Relaxed structures from a DFT study of these cases:
- bis(tert-butylimido)bis(dimethylamido)molybdenum adsorbed on a full inhibitor layer of butanethiol (bound by BuSH → C4H9S* + ½ H2; 5.9 per nm²) on bare Mo(110)
- the reaction Mo(NtBu)2(NMe2)2 → Mo(NtBu)2(NMe2)* + NMe2* (Mo(NtBu)2(NMe2)2 = bis(tert-butylimido)bis(dimethylamido)molybdenum) at a full inhibitor layer of butanethiol (bound by BuSH → C4H9S* + ½ H2; 5.9 per nm²) on bare Mo(110)
- the reaction [C4H9S]* + Mo(NtBu)2(NMe2)2 → NMe2* + [C4H9S]Mo(NtBu)2(NMe2) (Mo(NtBu)2(NMe2)2 = bis(tert-butylimido)bis(dimethylamido)molybdenum) at a full inhibitor layer of butanethiol (bound by BuSH → C4H9S* + ½ H2; 5.9 per nm²) on bare Mo(110)
- the reaction Mo(NtBu)2(NMe2)2 → Mo(NtBu)(NMe2)2* + NtBu* (Mo(NtBu)2(NMe2)2 = bis(tert-butylimido)bis(dimethylamido)molybdenum) at a full inhibitor layer of butanethiol (bound by BuSH → C4H9S* + ½ H2; 5.9 per nm²) on bare Mo(110)
- bis(tert-butylimido)bis(dimethylamido)molybdenum adsorbed on a full inhibitor layer of butanethiol (bound by BuSH → C4H9S* + ½ H2; 5.9 per nm²), less one molecule per cell, on bare Mo(110)
- the reaction Mo(NtBu)2(NMe2)2 → Mo(NtBu)2(NMe2)* + NMe2* (Mo(NtBu)2(NMe2)2 = bis(tert-butylimido)bis(dimethylamido)molybdenum) at a full inhibitor layer of butanethiol (bound by BuSH → C4H9S* + ½ H2; 5.9 per nm²), less one molecule per cell, on bare Mo(110)
- the reaction [C4H9S]* + Mo(NtBu)2(NMe2)2 → NMe2* + [C4H9S]Mo(NtBu)2(NMe2) (Mo(NtBu)2(NMe2)2 = bis(tert-butylimido)bis(dimethylamido)molybdenum) at a full inhibitor layer of butanethiol (bound by BuSH → C4H9S* + ½ H2; 5.9 per nm²), less one molecule per cell, on bare Mo(110)
- the reaction Mo(NtBu)2(NMe2)2 → Mo(NtBu)(NMe2)2* + NtBu* (Mo(NtBu)2(NMe2)2 = bis(tert-butylimido)bis(dimethylamido)molybdenum) at a full inhibitor layer of butanethiol (bound by BuSH → C4H9S* + ½ H2; 5.9 per nm²), less one molecule per cell, on bare Mo(110)

They can include metastable forms and reference structures, such as a clean host or a free molecule. Learned potentials proposed many of the starting structures, and made any amorphous part.

A slab (C48H111Mo89N4S9), relaxed in r2SCAN+rVV10 with the first 44 atoms held:
261
Lattice="12.9631 0 0 -6.1003 11.8623 0 0 0 35" pbc="T T F"
Mo 6.482 0 6
Mo 9.15 0.539 6
Mo 11.819 1.078 6
Mo 1.525 1.618 6
Mo 4.194 2.157 6
Mo 6.863 2.696 6
Mo 9.532 3.235 6
Mo -0.762 3.774 6
Mo 1.906 4.314 6
Mo 4.575 4.853 6
Mo 7.244 5.392 6
Mo -3.05 5.931 6
Mo -0.381 6.47 6
Mo 2.288 7.01 6
Mo 4.957 7.549 6
Mo 7.625 8.088 6
Mo -2.669 8.627 6
Mo 0 9.166 6
Mo 2.669 9.706 6
Mo 5.338 10.245 6
Mo -4.957 10.784 6
Mo -2.288 11.323 6
Mo 0 0 8.223
Mo 2.669 0.539 8.223
Mo 5.338 1.078 8.223
Mo 8.007 1.618 8.223
Mo 10.676 2.157 8.223
Mo 0.381 2.696 8.223
Mo 3.05 3.235 8.223
Mo 5.719 3.774 8.223
Mo 8.388 4.314 8.223
Mo -1.906 4.853 8.223
Mo 0.763 5.392 8.223
Mo 3.431 5.931 8.223
Mo 6.1 6.47 8.223
Mo 8.769 7.01 8.223
Mo -1.525 7.549 8.223
Mo 1.144 8.088 8.223
Mo 3.813 8.627 8.223
Mo 6.482 9.166 8.223
Mo -3.813 9.706 8.223
Mo -1.144 10.245 8.223
Mo 1.525 10.784 8.223
Mo 4.194 11.323 8.223
Mo 11.795 1.098 10.422
Mo 1.541 1.605 10.443
Mo 6.839 2.719 10.438
Mo 1.885 4.343 10.443
Mo -3.06 5.953 10.436
Mo 7.609 8.098 10.443
Mo -2.659 8.618 10.449
Mo 2.654 9.713 10.428
Mo 5.347 10.227 10.443
Mo -2.304 11.337 10.423
Mo 0.394 11.843 10.434
Mo 9.149 0.539 10.452
Mo 4.183 2.16 10.462
Mo 9.541 3.236 10.474
Mo -0.774 3.777 10.468
Mo 4.564 4.851 10.454
Mo 7.24 5.384 10.46
Mo -0.4 6.475 10.458
Mo 2.289 6.997 10.46
Mo 4.969 7.542 10.468
Mo 0.013 9.163 10.461
Mo -4.948 10.785 10.452
Mo 6.857 11.858 12.548
Mo 5.337 1.039 12.574
Mo 7.981 1.592 12.552
Mo 0.38 2.666 12.573
Mo 3.072 3.204 12.593
Mo 8.38 4.333 12.644
Mo -1.88 4.818 12.623
Mo 6.105 6.468 12.596
Mo 8.807 6.974 12.609
Mo 1.161 8.078 12.591
Mo 3.835 8.601 12.581
Mo -3.779 9.687 12.561
Mo -1.122 10.235 12.57
Mo 4.213 11.283 12.564
Mo 5.758 3.765 12.695
Mo 0.827 5.377 12.674
Mo 3.427 5.918 12.687
Mo -1.513 7.527 12.694
Mo 6.509 9.177 12.727
Mo 1.543 10.788 12.739
Mo 2.641 0.502 12.77
Mo 10.627 2.096 12.762
S 9.183 0.625 14.384
S 3.994 1.921 14.399
S -1.029 3.414 14.399
S 0.201 9.524 14.44
S -4.881 10.957 14.39
S 5.183 8.006 14.475
S -2.828 6.664 14.616
S 7.162 3.809 14.716
S 2.19 5.242 14.709
H 7.35 6.11 15.51
H 2.344 7.498 15.626
H -2.635 8.884 15.581
H 5.166 10.021 15.748
H 0.157 11.447 15.827
H 1.083 0.868 15.939
H 4.042 3.603 16.033
C 7.075 5.162 15.979
C 2.087 6.523 16.048
C -2.883 7.905 16
H 8.978 2.256 16.075
H -1.121 4.999 16.126
C 5.068 8.978 16.065
C 0.095 10.387 16.088
C -5.019 11.651 16.113
C 9.036 1.168 16.158
C 3.943 2.523 16.157
C -1.145 3.91 16.18
H 6.031 5.222 16.303
H -3.925 7.924 16.333
H 1.039 6.549 16.365
H 4.044 8.82 16.414
H -0.918 10.184 16.446
H 8.061 0.808 16.491
H 2.929 2.319 16.51
H 10.823 3.608 16.515
H 6.954 11.359 16.47
H 11.12 0.967 16.606
H 5.988 2.087 16.613
H 0.926 3.582 16.615
H -2.947 11.408 16.593
H 7.091 8.741 16.725
H 2.138 10.154 16.695
H 9.034 4.809 16.751
H 4.042 6.161 16.846
H -0.914 7.524 16.75
C 10.156 0.722 17.069
C 5.006 1.983 17.09
C -0.047 3.387 17.081
C 8.003 4.799 17.126
C -1.949 7.483 17.117
C 6.079 8.588 17.119
C 1.136 9.974 17.104
C -3.922 11.223 17.061
H -0.133 2.303 17.202
C 3.001 6.107 17.189
H -3.986 10.146 17.239
H 4.035 11.497 17.191
H 4.851 0.917 17.283
H 5.989 7.52 17.338
H 1.065 8.898 17.289
H 7.797 3.77 17.446
H 2.815 5.053 17.429
H -2.143 6.436 17.375
H 8.113 6.749 18.03
H -1.943 9.385 18.116
H 2.164 1.192 18.181
H 5.14 3.831 18.173
H 3.008 7.992 18.229
H 5.967 10.464 18.157
H 1.003 11.817 18.199
H 10.077 2.49 18.292
H 0.008 5.152 18.308
C 7.893 5.721 18.333
C 2.079 0.119 18.383
C 10.05 1.404 18.436
C 4.981 2.77 18.403
C -0.118 4.071 18.448
C -2.09 8.333 18.371
C 5.889 9.399 18.398
C 0.954 10.744 18.411
C 2.829 6.937 18.455
H 6.855 5.724 18.69
H -3.119 8.251 18.741
H 3.98 2.704 18.845
H 1.786 6.869 18.788
H 4.867 9.249 18.766
H -0.057 10.56 18.792
H -5.024 11.833 18.8
H 12.13 1.073 18.929
H 9.069 1.185 18.875
H -1.121 3.934 18.872
H 7.024 2.355 19.014
H -1.974 11.614 18.994
H 1.933 3.71 19.05
H 9.863 5.311 19.14
H -0.086 8.028 19.136
H 2.99 10.523 19.127
H 7.907 9.202 19.163
H 4.799 6.563 19.279
C 11.149 0.984 19.403
C 6.012 2.317 19.428
C 0.92 3.554 19.431
C -2.98 11.575 19.417
C 8.819 5.308 19.467
C -1.121 7.934 19.472
C 6.879 9.06 19.504
C 1.967 10.393 19.491
H 0.791 2.484 19.608
C 3.751 6.493 19.583
H 4.93 11.805 19.713
H 5.827 1.291 19.757
H 8.586 4.298 19.815
H -1.277 6.896 19.777
H 6.777 8.021 19.825
H 1.861 9.356 19.818
H -3.149 10.558 19.776
H 3.557 5.454 19.864
H 3.102 0.378 20.282
H 11.166 1.6 20.305
H 5.994 2.96 20.311
H 8.741 5.982 20.324
H 0.842 4.048 20.402
H -1.24 8.562 20.358
H 6.729 9.698 20.379
H 1.845 11.034 20.367
H 3.622 7.11 20.476
H 0.762 0.471 20.95
H 9.264 2.332 21.157
H 2.4 2.291 21.366
H 0.602 5.96 21.409
H -1.85 5.199 21.517
H 9.84 0.007 21.998
C 0.601 0.422 22.036
H 7.741 2.266 22.056
C 8.797 2.542 22.119
H 12.543 0.09 22.215
H -2.228 6.812 22.154
H 0.255 7.507 22.193
H 8.866 3.614 22.306
C 2.176 2.201 22.439
C -1.941 5.794 22.428
C 0.489 6.456 22.375
H -4.81 11.525 22.433
N 0.831 1.71 22.654
H 2.92 1.519 22.876
H 2.303 3.183 22.894
H 1.439 6.395 22.907
H 2.222 11.809 22.912
C 9.372 0.25 22.954
H -2.732 5.357 23.041
C 9.486 1.754 23.237
C -0.621 5.791 23.2
N 10.882 2.092 23.313
N -0.231 4.436 23.502
Mo -0.487 2.706 23.721
H 3.769 11.54 23.739
H -1.093 7.574 24.344
C -0.791 6.541 24.528
H 7.769 1.834 24.566
C 8.833 2.085 24.585
H 8.939 3.149 24.801
H -1.552 6.055 25.141
H 0.148 6.549 25.084
H 9.313 1.521 25.386
H 12.047 0.424 25.46
N -0.193 2.389 25.639
C -0.548 1.112 26.222
H 0.514 4.283 26.169
C 0.26 3.334 26.636
H 0.321 0.646 26.708
H 11.631 1.228 26.985
H 1.147 2.954 27.162
H -0.517 3.511 27.394

A slab (C48H111Mo89N4S9), relaxed in r2SCAN+rVV10 with the first 44 atoms held:
261
Lattice="12.9631 0 0 -6.1003 11.8623 0 0 0 35" pbc="T T F"
Mo 6.482 0 6
Mo 9.15 0.539 6
Mo 11.819 1.078 6
Mo 1.525 1.618 6
Mo 4.194 2.157 6
Mo 6.863 2.696 6
Mo 9.532 3.235 6
Mo -0.762 3.774 6
Mo 1.906 4.314 6
Mo 4.575 4.853 6
Mo 7.244 5.392 6
Mo -3.05 5.931 6
Mo -0.381 6.47 6
Mo 2.288 7.01 6
Mo 4.957 7.549 6
Mo 7.625 8.088 6
Mo -2.669 8.627 6
Mo 0 9.166 6
Mo 2.669 9.706 6
Mo 5.338 10.245 6
Mo -4.957 10.784 6
Mo -2.288 11.323 6
Mo 0 0 8.223
Mo 2.669 0.539 8.223
Mo 5.338 1.078 8.223
Mo 8.007 1.618 8.223
Mo 10.676 2.157 8.223
Mo 0.381 2.696 8.223
Mo 3.05 3.235 8.223
Mo 5.719 3.774 8.223
Mo 8.388 4.314 8.223
Mo -1.906 4.853 8.223
Mo 0.763 5.392 8.223
Mo 3.431 5.931 8.223
Mo 6.1 6.47 8.223
Mo 8.769 7.01 8.223
Mo -1.525 7.549 8.223
Mo 1.144 8.088 8.223
Mo 3.813 8.627 8.223
Mo 6.482 9.166 8.223
Mo -3.813 9.706 8.223
Mo -1.144 10.245 8.223
Mo 1.525 10.784 8.223
Mo 4.194 11.323 8.223
Mo 9.143 0.543 10.446
Mo 11.795 1.1 10.421
Mo 6.835 2.721 10.428
Mo 1.884 4.329 10.448
Mo 7.243 5.379 10.447
Mo 9.901 5.94 10.445
Mo 2.291 7.005 10.443
Mo -2.649 8.617 10.434
Mo 2.653 9.714 10.428
Mo 5.352 10.223 10.434
Mo -4.952 10.789 10.441
Mo -2.303 11.338 10.428
Mo 0.393 11.845 10.438
Mo 1.557 1.619 10.475
Mo 4.186 2.155 10.467
Mo 9.549 3.245 10.502
Mo -0.766 3.759 10.459
Mo 4.539 4.853 10.471
Mo -0.411 6.466 10.474
Mo 4.972 7.551 10.459
Mo 7.617 8.093 10.452
Mo 0.014 9.175 10.458
Mo 12.933 0.002 12.542
Mo 5.324 1.06 12.576
Mo 7.961 1.602 12.557
Mo 0.337 2.671 12.588
Mo 0.797 5.412 12.613
Mo 3.438 5.924 12.623
Mo 6.11 6.475 12.605
Mo 8.778 6.982 12.591
Mo -1.517 7.535 12.631
Mo 1.175 8.085 12.597
Mo 3.833 8.607 12.586
Mo -3.763 9.685 12.556
Mo -1.13 10.238 12.577
Mo 4.216 11.278 12.554
Mo 10.596 2.085 12.749
Mo 5.773 3.792 12.663
Mo 8.36 4.324 12.659
Mo 6.526 9.189 12.732
Mo 1.54 10.804 12.741
Mo 2.594 0.487 12.757
Mo 3.07 3.242 12.763
Mo -1.884 4.831 12.771
S -4.947 10.831 14.337
S 9.104 0.51 14.358
S 3.934 1.722 14.43
S -1.061 3.281 14.443
S 5.236 7.96 14.426
S 0.245 9.502 14.399
S 2.208 4.862 14.537
S -2.773 6.382 14.512
S 7.129 3.636 14.691
H 2.793 6.918 15.614
H 7.434 5.844 15.684
H -1.997 8.329 15.671
H 4.084 5.72 15.794
H -0.808 7.017 15.757
C 3.006 5.879 15.881
C -1.866 7.267 15.889
H 5.287 9.805 15.911
H 0.326 11.228 16.014
H 1.147 0.548 16.09
H 9.113 2.076 16.122
H 4.127 3.381 16.098
C 7.04 4.893 16.051
C 5.208 8.734 16.116
C 0.231 10.147 16.137
C -4.956 11.318 16.125
C 9.024 0.989 16.155
C 3.922 2.313 16.192
C -1.096 3.785 16.228
H -0.808 4.837 16.205
H 5.981 5.023 16.298
H -2.855 11.03 16.398
H 8.011 0.747 16.484
H 2.897 2.185 16.549
H 10.822 3.713 16.541
H 4.205 8.533 16.502
H -0.77 9.934 16.521
H 7.048 10.986 16.529
H 11.063 0.484 16.554
H 5.931 1.75 16.637
H 7.264 8.402 16.645
H 2.284 9.735 16.581
H 0.852 3.077 16.726
C -3.787 10.78 16.919
C 10.083 0.363 17.033
H 8.876 4.288 16.956
C 1.3 9.574 17.038
H -3.834 9.685 16.966
C 4.942 1.66 17.099
H -0.428 1.944 17.129
C -0.165 3.005 17.129
C 6.268 8.244 17.078
H 1.17 8.489 17.128
H 3.817 11.148 17.13
H 4.734 0.591 17.208
C 7.818 4.355 17.237
H 6.16 7.166 17.223
C 2.494 5.539 17.265
H 1.431 5.798 17.332
C -2.364 6.922 17.279
H 7.496 3.328 17.444
H 2.563 4.461 17.442
H -2.468 5.839 17.396
H -3.364 7.346 17.424
H 2.418 0.598 18.249
H -0.41 7.051 18.161
H 3.218 7.356 18.154
H -1.319 8.543 18.225
H 6.206 10.045 18.235
H 10.247 2.095 18.287
H 5.153 3.405 18.335
H 4.34 6.016 18.255
H 8.032 6.202 18.305
C 3.279 6.28 18.344
C -1.412 7.459 18.344
H 1.397 11.309 18.292
C -3.793 11.373 18.325
C 10.1 1.018 18.415
C 6.138 8.969 18.415
C 1.232 10.234 18.414
C 4.942 2.336 18.471
H -0.02 4.631 18.534
C 7.69 5.185 18.505
C -0.198 3.55 18.558
H 12.14 0.423 18.82
H 6.631 5.268 18.784
H 5.131 8.795 18.811
H 0.215 10.131 18.805
H -1.731 10.912 18.78
H -4.778 11.203 18.774
H 9.117 0.906 18.888
H 3.937 2.279 18.904
H 6.957 1.764 19.032
H -1.203 3.421 18.976
H 1.836 3.048 19.096
H 8.179 8.63 19.064
H 3.236 9.717 19.054
C -2.718 10.806 19.236
C 11.174 0.449 19.331
C 5.945 1.734 19.446
H 9.536 4.487 19.392
H -2.881 9.745 19.429
C 2.212 9.672 19.431
H 0.66 1.812 19.533
C 0.823 2.888 19.472
C 7.164 8.566 19.465
H 4.838 11.288 19.631
H 5.709 0.69 19.662
C 8.48 4.586 19.657
H 1.986 8.629 19.658
C 2.789 5.975 19.752
C -1.84 7.126 19.766
H 7.007 7.541 19.805
H 8.112 3.589 19.902
H -1.796 6.05 19.944
H 1.72 6.19 19.85
H 2.933 4.921 20
H -2.868 7.446 19.959
H 11.301 1.041 20.24
H -2.695 11.319 20.201
H 7.111 9.22 20.338
H 5.956 2.279 20.392
H 2.177 10.233 20.368
H 0.773 3.283 20.488
H 3.318 6.571 20.5
H -1.194 7.613 20.5
H 8.423 5.198 20.561
H -5.265 11.676 20.804
H 2.547 1.51 21.188
H 9.902 2.437 21.34
H 3.606 11.817 21.781
C -5.371 11.574 21.893
H -0.754 4.977 21.991
H 1.01 5.137 22.007
H 6.567 11.272 22.109
H 8.369 2.744 22.172
H -4.695 10.767 22.212
C 2.39 1.407 22.273
C 9.447 2.639 22.312
C 0.091 5.422 22.521
H -0.006 6.51 22.484
H 8.141 0.238 22.564
H 3.139 0.692 22.646
N 1.045 0.957 22.558
C 9.22 0.18 22.731
H 2.577 2.374 22.739
H 9.844 3.584 22.684
C 9.749 1.505 23.295
H 3.322 11.225 23.426
N 11.169 1.386 23.491
Mo -0.132 1.792 23.896
N 0.267 3.502 23.974
C 0.122 4.934 23.972
H -2.034 4.91 24.172
H 2.257 5.238 24.208
H 8.007 1.875 24.54
C 9.092 1.8 24.649
C -1.171 5.327 24.693
C 1.33 5.539 24.698
H -1.277 6.414 24.729
H 1.27 6.63 24.693
H 9.471 2.741 25.053
H 9.318 1.005 25.361
H 5.68 11.356 25.489
N 0.191 1.064 25.695
H -1.166 4.942 25.714
H 1.36 5.198 25.735
H 1.587 2.526 26.25
C 6.368 11.767 26.227
H 7.081 10.981 26.51
C 1.107 1.639 26.659
H 1.89 0.919 26.938
H 11.895 0.168 27.128
H 0.578 1.921 27.581

A slab (C44H102Mo89N4S8), relaxed in r2SCAN+rVV10 with the first 44 atoms held:
247
Lattice="12.9631 0 0 -6.1003 11.8623 0 0 0 32.5" pbc="T T F"
Mo 6.482 0 6
Mo 9.15 0.539 6
Mo 11.819 1.078 6
Mo 1.525 1.618 6
Mo 4.194 2.157 6
Mo 6.863 2.696 6
Mo 9.532 3.235 6
Mo -0.762 3.774 6
Mo 1.906 4.314 6
Mo 4.575 4.853 6
Mo 7.244 5.392 6
Mo -3.05 5.931 6
Mo -0.381 6.47 6
Mo 2.288 7.01 6
Mo 4.957 7.549 6
Mo 7.625 8.088 6
Mo -2.669 8.627 6
Mo 0 9.166 6
Mo 2.669 9.706 6
Mo 5.338 10.245 6
Mo -4.957 10.784 6
Mo -2.288 11.323 6
Mo 0 0 8.223
Mo 2.669 0.539 8.223
Mo 5.338 1.078 8.223
Mo 8.007 1.618 8.223
Mo 10.676 2.157 8.223
Mo 0.381 2.696 8.223
Mo 3.05 3.235 8.223
Mo 5.719 3.774 8.223
Mo 8.388 4.314 8.223
Mo -1.906 4.853 8.223
Mo 0.763 5.392 8.223
Mo 3.431 5.931 8.223
Mo 6.1 6.47 8.223
Mo 8.769 7.01 8.223
Mo -1.525 7.549 8.223
Mo 1.144 8.088 8.223
Mo 3.813 8.627 8.223
Mo 6.482 9.166 8.223
Mo -3.813 9.706 8.223
Mo -1.144 10.245 8.223
Mo 1.525 10.784 8.223
Mo 4.194 11.323 8.223
Mo 11.796 1.106 10.431
Mo 1.548 1.598 10.436
Mo 6.839 2.721 10.447
Mo -0.779 3.768 10.449
Mo 1.877 4.34 10.433
Mo 7.248 5.38 10.446
Mo -3.063 5.957 10.43
Mo 7.606 8.093 10.45
Mo -2.645 8.612 10.446
Mo 2.663 9.723 10.446
Mo 5.361 10.227 10.428
Mo -2.306 11.335 10.424
Mo 0.396 11.845 10.442
Mo 9.153 0.546 10.458
Mo 4.184 2.159 10.458
Mo 9.542 3.231 10.469
Mo 4.551 4.852 10.468
Mo -0.371 6.469 10.474
Mo 2.294 7.001 10.464
Mo 4.965 7.544 10.463
Mo 0.015 9.166 10.47
Mo -4.951 10.778 10.453
Mo 0.002 0.024 12.557
Mo 5.33 1.04 12.568
Mo 8.002 1.61 12.551
Mo 0.406 2.661 12.56
Mo 3.064 3.252 12.605
Mo 8.387 4.336 12.645
Mo -1.925 4.841 12.554
Mo 6.134 6.49 12.596
Mo 8.789 6.975 12.634
Mo 1.131 8.047 12.619
Mo 3.852 8.655 12.576
Mo -3.774 9.716 12.559
Mo -1.129 10.24 12.587
Mo 4.231 11.288 12.571
Mo 5.767 3.742 12.715
Mo 0.789 5.384 12.654
Mo 3.396 5.894 12.662
Mo -1.537 7.554 12.718
Mo 6.512 9.177 12.71
Mo 2.663 0.519 12.757
Mo 10.669 2.144 12.778
Mo 1.551 10.802 12.756
S -0.805 3.7 14.337
S 9.178 0.535 14.352
S 4.008 1.983 14.386
S 4.613 7.241 14.367
S 0.212 9.508 14.431
S -5.148 10.633 14.352
S 7.238 3.699 14.717
S -2.852 6.756 14.677
H 7.399 5.986 15.536
H -2.862 9.013 15.605
H 4.078 3.649 16.049
C 7.151 5.03 16.003
C -3.085 8.023 16.016
H 0.284 11.301 15.975
H 1.422 4.5 16.13
H 0.338 5.882 16.07
C 0.097 10.238 16.141
C 9.146 0.512 16.205
C 3.931 2.57 16.151
C -0.661 3.978 16.155
C 4.153 7.06 16.151
H 3.102 7.354 16.197
C 7.446 10.641 16.167
H 6.385 10.896 16.238
H 6.114 5.065 16.349
H 8.814 7.983 16.271
H 11.204 1.078 16.411
H 4.228 5.996 16.388
H -0.95 10.12 16.432
H 1.262 0.776 16.515
H 8.151 0.873 16.479
H 2.907 2.389 16.487
H -1.626 4.389 16.465
C 0.482 4.896 16.532
H 7.591 9.621 16.529
H 3.144 11.322 16.479
H 5.943 1.976 16.569
H 10.06 2.405 16.563
H -0.531 2.988 16.595
H -3.584 11.418 16.667
C 10.23 1.358 16.833
H 9.121 4.733 16.775
H 6.093 7.689 16.804
H 4.889 8.967 16.786
H 2.057 9.621 16.766
H -1.168 7.724 16.924
C -4.637 11.629 16.897
C 5.043 7.909 17.035
C 4.967 1.959 17.07
C 8.09 4.683 17.145
C -2.225 7.667 17.212
C 1.037 9.646 17.167
H 4.725 0.909 17.27
H 0.765 8.604 17.367
H 7.92 3.642 17.451
H -2.405 6.619 17.48
H 5.342 3.775 18.148
C 0.559 5.016 18.054
H 8.127 6.629 18.061
H 1.764 6.814 18.096
H -2.299 9.594 18.185
H 1.202 11.507 18.223
H 2.695 5.328 18.251
C 10.243 1.195 18.353
C 5.048 2.744 18.378
H -0.367 5.471 18.425
C 7.926 5.593 18.357
C -2.48 8.541 18.436
C -4.859 11.579 18.404
H 0.593 4.009 18.484
C 1.758 5.815 18.536
C 4.789 7.68 18.52
C 0.998 10.459 18.461
H 10.47 0.151 18.6
H -5.913 11.794 18.617
H 9.234 1.382 18.741
H -0.708 1.927 18.733
H 6.882 5.568 18.687
H 3.742 7.893 18.748
H -3.542 8.477 18.707
H 1.982 1.712 18.794
H 4.052 2.804 18.831
H 11.007 3.165 18.84
H 4.936 6.619 18.752
H -4.684 10.558 18.759
H 7.025 2.059 18.943
H -0.02 10.436 18.868
H 3.194 0.445 18.984
C 11.228 2.118 19.057
H 3.008 10.012 19.123
C 2.141 0.689 19.15
H 9.883 5.222 19.212
H 6.747 8.306 19.219
H 5.549 9.598 19.201
C 6.023 2.141 19.376
H -0.562 8.175 19.384
C 5.692 8.531 19.401
C 8.833 5.196 19.513
C 1.987 9.98 19.512
H 1.759 5.929 19.623
C -1.627 8.134 19.63
H 5.709 1.137 19.671
H 8.614 4.178 19.847
H 1.78 8.95 19.817
H -1.853 7.11 19.937
H 11.193 1.984 20.14
H 1.968 0.683 20.228
H 6.096 2.747 20.281
H 1.642 3.501 20.35
H 8.716 5.865 20.37
H 1.952 10.609 20.404
H 5.492 8.362 20.461
H -1.797 8.786 20.488
H 3.93 4.085 20.796
H 6.714 11.807 20.923
H -4.175 10.262 21.058
H -0.906 11.313 21.14
C 1.467 3.359 21.425
H 0.702 2.593 21.551
H 1.076 4.31 21.818
H 7.706 9.059 21.783
H 5.712 10.617 21.767
C 3.755 3.934 21.872
C 6.403 11.451 21.906
H 6.85 1.194 21.965
C -4.588 9.895 22
H 0.024 10.069 21.998
N 2.692 2.975 22.092
C -0.787 10.795 22.094
H 4.682 3.588 22.329
H 3.502 4.915 22.302
H -1.714 10.262 22.307
H 11.977 0.398 22.416
H -3.767 9.528 22.618
C -5.342 11.011 22.731
N 1.609 0.293 22.926
C 6.91 0.683 22.926
H 1.652 11.848 22.897
C -0.496 11.795 23.214
N 4.53 0.89 23.305
Mo 2.862 1.457 23.333
H 7.101 1.426 23.703
H 6.52 9.631 23.995
C 7.162 10.508 24.105
H 0.423 10.326 24.526
C -0.392 11.054 24.553
H 6.604 11.286 24.628
H -4.936 10.236 24.713
H -1.326 10.53 24.763
H 0.452 2.014 24.941
N 2.538 2.029 25.187
H -0.202 11.758 25.365
C 1.198 2.191 25.715
H 4.542 2.137 25.777
H 1.05 3.207 26.106
C 3.548 2.281 26.193
H 1.011 1.489 26.541
H 3.475 3.309 26.574
H 3.424 1.605 27.053
